Relaxed structures: amorphous SiO2/HfO2 with an oxide layer of 75% U and 25% Sr

Each slab has the added oxide between SiO2 below and HfO2 above. Learned potentials melted, quenched and relaxed it. DFT then relaxed only its middle, for up to 12 steps.

A slab (Hf24O116Si24Sr2U6), relaxed in r2SCAN:
172
Lattice="10.5 0 0 0 10.5 0 0 0 31" pbc="T T F"
O 8.393 4.509 5.494
O 8.244 7.063 5.484
O 7.973 9.884 5.569
O 0.347 5.81 5.705
O 7.394 2.097 5.837
O 5.726 4.216 5.969
O 3.001 4.612 5.998
Si 9.213 5.822 6.021
O 9.852 1.128 6.173
Si 8.248 0.815 6.345
Si 7.237 3.66 6.273
Si 8.273 8.459 6.326
O 0.649 3.451 6.416
Si 1.443 4.853 6.509
O 4.195 2.248 6.606
Si 4.308 3.884 6.693
O 9.821 8.393 6.762
Si 0.405 1.994 7.053
O 1.873 1.411 7.303
O 9.158 5.789 7.647
O 1.326 9.439 7.572
Si 3.43 1.327 7.693
O 7.431 8.527 7.741
O 3.8 10.243 7.798
O 7.784 0.582 7.899
O 7.485 3.846 7.886
O 1.698 5.361 8.039
Si 0.031 8.687 8.165
O 4.382 4.26 8.296
O 10.147 2.132 8.448
O 3.086 7.684 8.36
Si 2.68 9.255 8.42
Si 8.338 4.94 8.744
Si 7.905 9.722 8.78
Si 1.965 6.646 8.979
O 0.535 7.417 9.035
O 9.495 9.501 9.109
O 3.798 1.893 9.165
O 7.529 6.03 9.62
O 9.397 4.179 9.761
Si 10.262 2.791 9.915
Si 4.776 4.302 9.852
O 2.28 9.694 9.919
O 1.377 2.779 10.124
O 7.183 9.975 10.153
O 5.019 5.861 10.255
O 6.149 3.546 10.404
Si 2.872 2.307 10.483
O 2.277 6.396 10.537
O 3.624 3.704 10.816
Si 6.468 6.357 10.791
O 4.756 9.884 10.805
O 9.715 2.008 11.232
Si 3.212 9.879 11.22
O 6.401 7.843 11.325
Si 6.217 9.454 11.32
O 2.912 1.008 11.566
Si 6.534 3.82 11.967
Si 2.229 7.073 12.021
O 6.861 5.434 12.1
O 3.058 8.507 12.093
O 0.736 7.506 12.518
O 7.761 3.036 12.557
O 6.531 10.102 12.739
Si 9.173 2.307 12.759
O 2.143 3.136 12.805
O 5.275 3.587 12.94
O 2.667 5.898 13.017
O 1.07 10.121 13.147
O 9.203 8.792 13.369
Si 0.327 8.733 13.524
O 8.968 0.965 13.628
O 10.256 3.113 13.643
U 1.537 1.65 13.875
U 3.684 4.281 14.062
O 4.886 6.383 14.143
O 8.348 5.623 14.541
U 7.809 9.856 14.454
O 6.883 8.065 14.732
O 3.252 2.324 14.806
U 6.581 6.005 14.792
Sr 0.238 5.483 14.955
O 0.673 8.22 15.045
O 0.894 1.081 15.473
O 5.215 4.326 15.533
O 2.567 4.764 15.513
O 6.972 0.623 15.687
O 9.185 9.565 16.051
Si 10.422 8.563 16.525
O 9.508 4.164 16.626
Sr 9.338 1.749 16.781
O 7.028 6.035 16.958
O 9.938 7.063 16.957
O 4.313 10.463 17.044
Hf 4.195 4.123 17.433
O 4.388 6.312 17.411
O 6.498 8.792 17.465
O 5.547 2.621 17.647
O 0.788 9.38 17.578
U 5.885 0.333 17.803
O 2.53 3.311 17.89
Hf 8.908 5.477 17.859
U 5.835 7.086 18.493
O 7.577 1.146 18.601
O 10.321 1.58 18.947
O 7.795 4.369 19.219
O 5.019 4.575 19.253
O 10.284 5.092 19.293
O 2.379 0.974 19.447
O 7.663 7.038 19.426
O 2.377 8.002 19.543
O 4.974 8.57 19.458
Hf 1.516 2.802 19.573
Hf 1.264 9.728 19.57
O 5.189 1.126 19.685
Hf 6.32 2.944 19.657
O 10.305 8.221 19.915
O 2.275 4.946 19.958
Hf 1.066 6.563 20.201
Hf 9.026 1.088 20.422
O 8.053 9.874 20.733
O 7.883 2.611 20.949
Hf 9.142 4.333 20.94
Hf 8.57 8.028 20.998
Hf 3.764 0.956 21.121
Hf 3.897 4.648 21.083
O 0.085 0.052 21.206
O 2.776 2.791 21.167
O 0.04 2.974 21.183
Hf 3.788 8.286 21.204
O 4.835 6.475 21.274
O 2.509 9.86 21.298
O 5.285 3.116 21.406
O 9.953 6.182 21.558
O 5 9.923 21.806
O 2.014 6.973 21.916
O 7.333 7.35 22.529
O 9.63 8.363 22.788
O 9.074 4.192 22.979
O 3.966 4.694 23.105
O 6.597 1.313 23.214
O 9.304 1.417 23.242
O 6.495 4.76 23.223
O 4.034 8.164 23.229
Hf 10.392 10.225 23.179
O 3.984 1.315 23.264
O 1.212 4.787 23.447
Hf 0.543 6.783 23.43
Hf 5.474 3.041 23.6
Hf 5.58 6.574 23.63
Hf 0.142 2.985 23.707
O 1.284 1.128 23.772
Hf 5.381 10.254 23.943
O 1.306 8.732 23.977
Hf 8.155 7.996 24.302
O 6.179 8.523 24.432
Hf 8.066 4.688 24.625
O 9.459 6.42 24.638
Hf 2.76 4.79 24.75
O 8.894 9.896 24.741
Hf 7.934 1.375 24.778
Hf 2.859 1.511 24.911
Hf 3 8.137 24.887
O 4.107 3.111 25.14
O 6.828 3.127 25.108
O 4.185 6.402 25.149
O 7.029 6.362 25.128
O 1.731 6.546 25.191
O 9.303 3.044 25.26
O 1.629 3.12 25.312
O 3.561 10.092 25.335
O 6.318 0.431 25.518

A slab (Hf24O116Si24Sr2U6), relaxed in r2SCAN:
172
Lattice="10.5 0 0 0 10.5 0 0 0 30" pbc="T T F"
O 4.413 2.258 5.205
O 3.94 5.146 5.255
O 2.058 3.404 5.394
O 4.41 7.723 5.51
O 5.436 10.142 5.597
O 2.868 0.084 5.666
Si 3.628 3.621 5.739
O 1.858 6.798 5.665
O 9.622 7.086 5.713
O 0.536 1.276 5.903
O 7.02 7.79 5.871
Si 4.308 0.776 5.954
Si 3.434 6.524 5.991
O 0.703 9.109 6.084
O 10.113 3.799 6.235
Si 5.616 8.594 6.16
Si 0.883 2.815 6.323
O 7.891 5.193 6.344
Si 0.564 7.515 6.341
Si 1.424 10.497 6.402
Si 8.194 6.815 6.465
Si 8.693 3.921 7.008
O 8.135 2.381 7.056
O 3.928 3.719 7.328
O 4.317 1.161 7.546
O 3.536 6.479 7.601
O 1.507 2.741 7.839
O 5.439 8.671 7.777
O 0.491 7.145 7.938
O 1.609 0.13 8.024
O 8.406 7.182 8.045
O 6.822 0.281 8.074
Si 7.302 1.797 8.34
Si 4.563 2.6 8.283
O 6.127 2.892 8.38
O 8.848 4.271 8.569
Si 1.221 1.483 8.827
Si 6.03 9.64 8.928
O 10.112 1.457 8.987
Si 9.74 7.282 8.984
Si 3.994 6.465 9.159
O 5.563 5.963 9.323
O 3.905 2.612 9.742
O 7.796 1.852 9.896
O 9.876 8.664 9.866
O 7.039 8.841 9.899
O 4.846 10.198 9.888
O 3.898 7.871 9.975
Si 9.039 4.594 10.11
O 3.109 5.493 10.113
O 9.718 6.069 10.115
O 1.847 1.422 10.27
Si 9.353 1.814 10.352
O 7.525 4.514 10.679
Si 6.261 5.499 10.714
O 9.778 3.324 10.841
Si 4.279 9.099 10.956
Si 3.067 2.063 11.17
O 9.458 0.568 11.335
Si 9.734 9.453 11.311
O 6.874 6.737 11.544
Si 7.008 8.337 11.45
O 5.155 4.643 11.551
Si 3.492 4.993 11.626
O 4.516 1.472 11.813
O 2.755 3.551 11.825
O 5.527 8.79 11.99
O 8.431 8.804 12.047
O 3.104 9.438 11.958
O 0.602 9.398 12.137
O 2.176 1.286 12.591
U 6.103 2.407 12.617
Si 1.895 10.199 12.744
O 3.251 5.867 12.91
O 6.799 0.671 13.408
O 7.626 3.263 13.376
O 4.916 3.08 13.911
Sr 2.481 3.33 14.321
Sr 4.659 7.351 14.282
O 6.989 8.36 14.265
O 1.867 9.858 14.33
O 9.844 4.78 14.37
O 6.47 5.58 14.571
U 8.133 4.821 15.018
O 9.303 9.993 14.975
U 7.249 9.959 15.188
O 5.11 9.797 15.45
O 3.47 1.49 15.764
O 8.481 6.639 16.09
U 0.676 9.833 16.071
O 1.275 7.743 16.219
O 0.539 1.334 16.311
O 6.636 1.128 16.404
O 8.806 2.981 16.353
O 3.467 4.281 16.429
O 4.688 7.293 16.826
U 4.44 0.527 16.977
O 6.903 4.622 16.992
O 0.295 4.911 17.052
O 7.192 8.836 17.112
Hf 10.183 6.808 17.301
O 2.686 9.749 17.311
O 9.99 9.13 17.383
Hf 0.03 3.041 17.49
Hf 6.635 6.681 17.527
Hf 7.306 2.754 17.739
Hf 2.957 7.728 17.792
O 5.082 2.438 17.959
O 1.948 2.394 18.349
U 3.67 4.038 18.266
O 2.605 5.755 18.412
O 8.206 0.919 18.594
O 8.566 6.444 18.552
O 5.3 0.046 18.819
O 5.277 5.524 18.81
O 9.192 3.182 18.947
O 0.873 7.337 18.875
Hf 7.313 9.664 18.99
O 6.435 7.816 19.314
O 3.657 7.982 19.571
O 6.804 2.863 19.826
O 3.872 3.256 20.123
O 1.315 4.099 20.142
O 8.701 8.942 20.138
Hf 1.566 6.071 20.293
Hf 5.196 1.637 20.362
Hf 8.577 1.859 20.388
Hf 1.782 2.203 20.448
Hf 5.054 6.763 20.422
Hf 8.526 7.022 20.47
O 10.494 1.258 20.732
O 6.914 0.536 20.915
O 3.354 0.882 20.896
O 3.418 5.768 21.043
O 6.897 5.984 21.045
O 10.2 6.036 21.01
O 1.628 1.928 22.602
O 5.129 1.926 22.6
O 8.63 1.926 22.6
O 1.628 7.179 22.609
O 5.127 7.177 22.604
O 8.633 7.175 22.607
O 1.63 4.653 22.802
O 5.129 4.652 22.8
O 8.632 4.651 22.8
O 1.631 9.901 22.799
O 5.131 9.9 22.797
O 8.634 9.899 22.799
Hf 3.381 0.515 23.085
Hf 6.883 0.513 23.084
Hf 10.382 0.515 23.086
Hf 3.38 5.767 23.092
Hf 6.881 5.764 23.091
Hf 10.381 5.767 23.093
Hf 1.629 3.179 24.188
Hf 5.13 3.177 24.186
Hf 8.631 3.177 24.186
Hf 1.63 8.431 24.192
Hf 5.131 8.43 24.188
Hf 8.633 8.429 24.19
O 3.382 1.884 24.555
O 6.88 1.885 24.553
O 10.378 1.883 24.558
O 3.379 4.325 24.615
O 6.88 4.325 24.613
O 10.38 4.324 24.616
O 3.386 7.136 24.564
O 6.878 7.136 24.559
O 10.379 7.134 24.568
O 3.38 9.577 24.612
O 6.882 9.577 24.611
O 10.383 9.576 24.615

A slab (Hf24O116Si24Sr2U6), relaxed in r2SCAN:
172
Lattice="10.5 0 0 0 10.5 0 0 0 30" pbc="T T F"
O 0.461 9.756 5.041
O 0.655 1.933 5.147
O 9.621 7.134 5.236
O 3.019 0.403 5.474
O 9.746 4.379 5.54
Si 1.363 0.512 5.651
Si 9.87 8.713 5.735
O 8.379 9.39 5.725
Si 10.28 2.947 6.131
Si 9.252 5.818 6.184
O 5.738 10.232 6.154
Si 4.124 10.233 6.531
O 7.651 5.815 6.59
O 3.642 8.702 6.592
O 8.962 2.128 6.669
O 4.944 6.432 6.668
Si 7.14 9.61 6.782
O 2.16 6.698 7.131
O 0.056 8.493 7.188
O 1.25 0.537 7.267
Si 3.674 7.267 7.303
O 0.745 3.134 7.447
Si 6.43 6.566 7.382
O 6.796 8.162 7.445
O 10.139 5.967 7.54
Si 0.728 7.141 7.783
O 7.773 0.113 7.895
O 4.055 0.388 8.025
Si 8.644 1.46 8.121
Si 0.999 1.764 8.304
O 6.143 5.999 8.904
O 3.961 7.389 8.898
O 10.058 1.33 9
O 7.725 2.415 9.075
O 2.295 1.823 9.222
O 1.005 7.412 9.33
Si 3.213 0.483 9.411
O 2.208 9.752 9.738
Si 5.153 6.849 9.877
Si 1.388 8.522 10.426
O 5.952 8.075 10.549
O 4.235 0.667 10.617
Si 7.445 2.821 10.636
O 6.475 4.114 10.76
O 4.654 5.891 11.086
O 10.483 9.103 11.07
O 6.51 1.715 11.356
O 8.838 3.029 11.417
O 1.304 2.116 11.489
O 2.194 7.833 11.639
Si 5.279 0.815 11.823
O 9.771 6.499 11.806
Si 5.47 4.717 11.858
U 10.287 1.348 11.97
Si 6.515 8.526 12.004
Si 9.654 8.029 12.101
O 8.103 8.511 12.067
O 5.936 9.966 12.315
O 8.822 0.529 12.548
O 4.323 3.8 12.539
O 6.439 5.205 13.093
O 4.491 1.297 13.168
O 5.848 7.665 13.189
Sr 9.308 4.844 13.405
O 10.363 8.365 13.56
O 3.376 9.059 13.644
O 0.785 0.285 13.67
O 0.001 2.676 13.769
Si 4.154 2.77 13.788
U 2.265 7.652 13.754
O 1.425 6.094 13.942
Si 6.114 6.415 14.16
O 2.659 2.697 14.385
Si 1.114 2.69 14.928
O 5.267 2.973 14.941
O 4.644 6.18 14.857
O 8.031 3.258 15.02
U 10.213 9.992 15.145
O 8.419 0.177 15.206
O 7.33 6.587 15.168
O 1.53 9.146 15.522
O 0.77 4.132 15.617
Sr 3.997 10.1 15.757
U 6.997 2.087 15.938
O 1.024 1.521 16.104
O 2.976 7.491 16.245
O 6.131 8.904 16.23
O 9.784 8.29 16.305
Si 3.978 6.202 16.371
O 3.124 4.838 16.523
O 5.67 1.1 16.895
Si 1.565 4.598 16.949
U 7.518 7.939 17.012
O 8.305 1.881 17.403
Hf 1.172 8.135 17.379
O 1.01 6.013 17.527
O 5.054 6.364 17.542
O 8.393 6.399 17.661
O 0.677 10.008 17.847
O 1.393 3.42 18.014
O 8.257 9.612 17.979
O 3.311 0.121 18.119
Hf 1.361 1.377 18.212
O 2.416 7.793 19.052
Hf 8.22 0.848 19.198
O 10.155 1.681 19.319
O 3.134 2.231 19.312
O 6.509 2.195 19.257
O 6.669 7.495 19.303
O 10.172 7.479 19.338
U 4.731 0.939 19.352
O 10.012 4.788 19.439
O 6.689 4.899 19.373
O 6.351 10.234 19.364
O 3.098 5.183 19.498
Hf 4.992 5.972 19.596
Hf 1.206 5.962 19.691
Hf 8.4 5.977 19.744
O 8.422 9.81 20.692
Hf 10.13 3.212 20.832
Hf 2.813 8.66 20.832
Hf 6.542 8.742 20.812
O 1.249 9.816 20.772
O 4.479 9.804 20.754
Hf 6.667 3.446 20.881
Hf 2.983 3.535 20.914
Hf 10.089 8.732 20.901
O 4.875 4.474 21.07
O 8.299 1.977 21.173
O 8.355 4.521 21.227
O 1.265 4.573 21.17
O 4.811 7.293 21.17
O 4.833 1.927 21.254
O 8.294 7.315 21.319
O 1.36 2.13 21.35
O 1.308 7.233 21.356
O 3.056 3.141 22.954
O 6.558 3.142 22.954
O 10.059 3.14 22.957
O 3.059 8.391 22.952
O 6.562 8.393 22.951
O 10.062 8.393 22.95
O 3.058 0.614 23.147
O 6.561 0.616 23.148
O 3.059 5.865 23.149
O 6.557 5.864 23.149
O 10.058 0.613 23.15
O 10.056 5.864 23.151
Hf 1.308 1.728 23.438
Hf 4.809 1.729 23.436
Hf 8.31 1.73 23.439
Hf 1.308 6.978 23.434
Hf 4.808 6.98 23.435
Hf 8.306 6.978 23.437
Hf 3.058 4.392 24.539
Hf 6.556 4.392 24.539
Hf 10.057 4.392 24.54
Hf 3.058 9.642 24.536
Hf 6.559 9.643 24.536
Hf 10.058 9.64 24.538
O 1.308 3.096 24.911
O 4.808 3.096 24.909
O 8.309 3.097 24.911
O 1.308 8.347 24.905
O 4.811 8.348 24.907
O 8.309 8.347 24.907
O 1.309 0.288 24.964
O 4.808 0.288 24.961
O 8.308 0.289 24.966
O 1.308 5.538 24.962
O 4.808 5.538 24.963
O 8.305 5.538 24.965

A slab (Hf24O116Si24Sr2U6), relaxed in r2SCAN:
172
Lattice="10.5 0 0 0 10.5 0 0 0 30" pbc="T T F"
O 3.448 8.718 5.068
O 0.634 7.739 5.223
O 6.03 9.548 5.198
O 8.596 8.468 5.557
O 4.009 0.845 5.665
O 7.993 0.663 5.83
Si 2.166 7.961 5.794
Si 4.506 9.771 5.779
O 9.42 3.087 5.948
O 9.349 5.873 6.04
O 2.666 6.396 6.02
Si 7.485 9.611 5.971
O 3.148 3.468 6.132
Si 9.773 7.464 6.112
O 10.472 0.589 6.214
Si 9.185 1.55 6.508
Si 3.411 1.947 6.727
Si 2.521 4.906 6.728
Si 9.834 4.478 6.753
O 0.948 4.583 6.902
O 1.863 9.152 6.909
Si 1.078 0.036 7.27
O 2.069 1.305 7.385
O 4.611 9.432 7.377
O 7.209 9.273 7.534
O 10.144 7.732 7.689
O 4.399 2.02 8.025
O 8.902 1.745 8.108
O 3.348 5.159 8.086
O 9.188 4.302 8.242
Si 5.838 8.989 8.332
O 0.243 10.16 8.61
O 5.655 7.423 8.72
O 6.678 3.174 8.817
Si 8.329 3.071 8.898
Si 10.462 8.6 9.023
Si 5.215 2.56 9.311
Si 3.573 4.946 9.671
O 5.925 9.737 9.748
O 1.226 7.87 9.78
O 4.038 3.458 9.979
O 7.541 6.23 10.005
Si 6.006 6.754 10.141
O 9.204 8.367 10.054
O 4.821 5.718 10.312
O 8.821 3.099 10.423
O 2.217 5.427 10.396
O 5.548 1.572 10.522
O 10.122 5.921 10.467
Si 1.118 6.539 10.716
Si 8.826 6.916 10.703
Si 5.75 0.097 11.108
O 5.984 7.63 11.509
O 6.899 4.185 12.042
O 4.456 10.081 11.964
O 7.02 0.103 12.109
U 8.899 3.925 12.324
O 1.202 6.936 12.31
O 8.661 6.857 12.303
O 8.842 1.915 12.775
O 3.725 7.14 12.753
O 0.115 4.072 12.913
Si 5.312 7.358 12.964
O 1.338 0.67 13.112
O 9.232 9.766 13.124
Si 8.148 0.513 13.22
O 2.601 4.747 13.268
Si 2.43 6.364 13.307
Si 6.376 4.522 13.592
Si 4.509 9.965 13.603
O 5.926 6.061 13.682
O 5.488 8.676 13.889
O 5.107 0.891 14.045
O 5.167 3.55 13.955
U 9.625 7.939 14
O 7.828 4.262 14.295
O 3.186 9.69 14.481
O 7.745 0.757 14.755
Si 4.715 2.248 14.821
O 9.769 6.165 14.755
O 1.971 6.576 14.827
U 1.429 0.468 14.869
O 3.08 2.257 14.958
O 7.971 8.263 15.046
O 0.532 2.559 15.063
U 1.697 4.1 15.104
O 0.453 8.974 15.095
O 5.556 2.305 16.186
O 2.977 4.539 16.34
O 7.052 5.851 16.362
Hf 7.317 1.311 16.639
U 8.721 5.13 16.591
O 1.634 0.227 16.697
Sr 2.834 8 16.651
O 0.075 4.521 16.779
Hf 6.959 8.189 16.864
O 8.206 3.165 16.969
O 6.289 10.104 16.981
O 5.18 7.449 17.051
O 9.273 0.347 17.249
O 8.965 7.352 17.482
Sr 4.772 3.744 18.131
U 0.062 0.187 18.701
O 3.844 1.525 18.71
O 6.603 1.616 18.71
O 3.465 5.888 18.653
O 1.173 8.653 18.664
O 1.163 2.081 18.765
O 8.947 5.163 18.808
O 3.894 8.945 18.841
O 6.599 8.591 18.913
O 6.24 5.503 18.954
Hf 5.111 0.099 19.135
O 0.867 5.426 19.147
Hf 4.994 7.076 19.154
Hf 10.199 7.127 19.173
Hf 10.301 3.615 19.39
O 9.303 1.613 19.549
O 9.322 9.269 19.587
Hf 2.632 1.911 20.331
O 3.491 3.695 20.326
Hf 7.533 5.302 20.425
Hf 2.475 5.463 20.384
Hf 2.521 8.849 20.43
Hf 7.499 2.04 20.475
O 1.11 0.121 20.591
O 8.807 6.986 20.602
Hf 7.652 8.677 20.562
O 8.802 3.667 20.743
O 3.732 0.112 20.762
O 6.551 0.089 20.832
O 3.635 7.187 20.784
O 1.038 3.557 20.938
O 6.303 3.588 20.913
O 1.054 7.286 20.895
O 6.299 7.122 20.963
O 2.222 1.888 22.574
O 7.472 1.878 22.575
O 2.225 5.376 22.569
O 7.474 5.38 22.572
O 2.224 8.879 22.573
O 7.475 8.874 22.575
O 4.947 1.877 22.768
O 10.195 1.882 22.766
O 4.949 5.377 22.765
O 10.198 5.38 22.762
O 4.949 8.876 22.765
O 10.2 8.883 22.768
Hf 0.813 0.133 23.058
Hf 6.064 0.127 23.059
Hf 0.816 3.631 23.056
Hf 6.064 3.629 23.058
Hf 0.816 7.128 23.053
Hf 6.067 7.127 23.058
Hf 3.479 1.879 24.157
Hf 8.729 1.879 24.158
Hf 3.48 5.376 24.154
Hf 8.732 5.378 24.156
Hf 3.48 8.876 24.156
Hf 8.73 8.877 24.157
O 2.186 0.134 24.527
O 7.436 0.128 24.528
O 2.187 3.635 24.531
O 7.438 3.631 24.528
O 2.188 7.128 24.525
O 7.439 7.129 24.532
O 4.626 0.125 24.581
O 9.877 0.13 24.584
O 4.629 3.627 24.582
O 9.88 3.629 24.581
O 4.629 7.127 24.582
O 9.88 7.128 24.578

A slab (Hf24O116Si24Sr2U6), relaxed in r2SCAN:
172
Lattice="10.5 0 0 0 10.5 0 0 0 30" pbc="T T F"
O 0.962 0.732 5.207
O 6.463 9.793 5.154
O 8.982 10.395 5.214
O 3.79 0.089 5.435
O 8.366 7.775 5.391
O 9.45 2.54 5.455
O 7.145 3.904 5.534
Si 7.912 9.303 5.732
Si 9.97 1.032 5.815
O 9.337 5.275 5.764
O 4.889 5.607 5.838
O 4.597 8.189 5.882
Si 5.062 9.721 5.992
Si 2.286 0.317 6.071
O 4.737 3.018 6.078
Si 8.681 3.822 6.102
Si 5.747 4.28 6.269
Si 9.066 6.73 6.446
Si 4.341 6.861 6.743
O 0.046 7.358 6.776
O 1.889 9.407 6.783
O 2.49 1.681 6.945
O 2.732 6.909 7.088
Si 3.699 2.698 7.267
Si 1.471 7.931 7.34
O 9.979 0.842 7.431
O 7.829 9.237 7.366
O 5.452 10.163 7.531
O 8.748 3.639 7.722
O 8.011 6.479 7.706
O 3.157 4.156 7.808
O 6.177 4.528 7.82
O 5.326 6.929 8.052
O 0.675 4.201 8.446
Si 6.609 5.971 8.427
Si 6.807 9.943 8.421
O 4.516 2.015 8.486
O 7.702 0.771 8.833
Si 9.32 0.801 8.885
O 1.088 8.056 8.919
Si 9.717 3.696 9.035
Si 2.201 4.204 9.113
O 9.867 2.155 9.616
O 9.945 10.067 9.693
O 6.282 9.36 9.815
Si 4.305 2.327 10.042
O 2.676 2.851 10.025
O 2.555 5.451 10.049
O 6.69 5.803 10.004
Si 0.384 8.827 10.151
O 9.244 4.497 10.35
O 5.272 3.505 10.556
O 4.657 0.92 10.706
O 1.642 9.517 10.925
Si 5.962 4.869 11.13
O 9.961 7.932 11.126
Si 5.43 10.03 11.059
O 4.24 8.993 11.376
Si 3.071 5.716 11.603
Sr 1.001 1.8 11.747
O 4.713 5.714 11.72
O 2.496 7.19 11.929
Si 2.755 8.774 11.902
Si 8.848 4.437 11.992
O 7.198 4.479 12.098
O 6.428 10.23 12.274
O 2.466 4.61 12.567
O 9.42 5.854 12.61
Si 9.45 7.488 12.631
O 9.463 3.111 12.66
O 3.314 1.917 12.85
O 8.105 8.153 13.199
O 10.488 0.253 13.338
O 2.38 9.471 13.3
O 0.184 8.029 13.634
Si 0.862 9.538 13.919
O 1.099 2.626 14.153
U 3.089 3.184 14.193
U 6.717 9.519 14.262
O 5.196 8.294 14.352
Hf 9.759 1.924 14.634
O 8.102 0.545 14.715
O 5.561 0.522 14.758
O 5.095 3.331 14.936
O 8.361 3.107 15.302
O 2.596 7.157 15.312
O 2.81 4.577 15.487
O 1.084 9.677 15.49
Hf 6.66 2.138 15.599
O 9.467 6.432 15.623
U 0.804 6.581 15.692
O 3.174 2.139 16.355
O 6.525 8.639 16.425
O 0.206 1.628 16.515
O 5.105 5.96 16.608
U 4.411 7.805 16.554
O 3.683 9.598 16.612
Hf 2.078 0.45 16.666
Hf 4.215 3.938 17.048
O 0.647 5.075 17.026
O 6.788 0.893 17.194
O 6.267 3.454 17.212
Sr 7.717 5.764 17.412
O 9.337 8.856 17.378
O 1.227 7.498 17.521
Hf 7.579 9.488 17.936
O 1.385 10.395 18.372
O 3.023 4.906 18.458
O 4.209 7.644 18.508
O 8.453 2.608 18.591
U 10.409 2.102 18.686
O 4.477 2.815 18.741
Hf 6.361 2.03 18.852
Hf 1.038 5.789 18.923
Hf 0.158 8.816 18.894
O 9.383 0.195 19.026
O 9.769 6.868 19.088
O 7.295 7.906 19.088
O 1.721 2.368 19.214
O 10.244 4.112 19.257
O 6.764 0.088 19.558
O 7.465 5.272 19.838
O 1.677 7.597 19.955
U 3.292 3.693 20.463
Hf 8.595 3.873 20.623
Hf 8.395 7.05 20.55
Hf 3.602 7.37 20.55
O 7.171 2.303 20.707
O 1.821 4.891 20.671
Hf 8.306 0.458 20.759
O 9.393 8.975 20.884
O 9.746 1.977 20.962
O 4.367 2.274 21.099
O 4.426 5.501 21.051
O 4.524 8.862 21.166
O 9.602 5.521 21.253
O 3.216 0.256 22.776
O 8.469 0.262 22.762
O 3.217 3.745 22.783
O 8.469 3.757 22.762
O 3.219 7.244 22.776
O 8.471 7.255 22.76
O 0.494 0.258 22.972
O 5.74 0.258 22.96
O 0.495 3.756 22.975
O 5.742 3.755 22.966
O 0.497 7.258 22.967
O 5.743 7.254 22.956
Hf 4.622 2.006 23.262
Hf 9.878 2.008 23.254
Hf 4.624 5.504 23.261
Hf 9.88 5.508 23.25
Hf 4.626 9.004 23.253
Hf 9.881 9.007 23.251
Hf 7.21 0.258 24.345
Hf 7.213 3.758 24.347
Hf 7.213 7.257 24.342
Hf 1.962 0.254 24.363
Hf 1.96 3.752 24.367
Hf 1.961 7.253 24.361
O 3.253 1.998 24.74
O 8.5 2.011 24.719
O 3.252 5.502 24.735
O 8.501 5.511 24.714
O 3.253 8.999 24.724
O 8.5 9.008 24.712
O 0.809 2.005 24.791
O 6.061 2.007 24.781
O 0.809 5.508 24.787
O 6.062 5.511 24.781
O 0.81 9.005 24.788
O 6.062 9.007 24.775
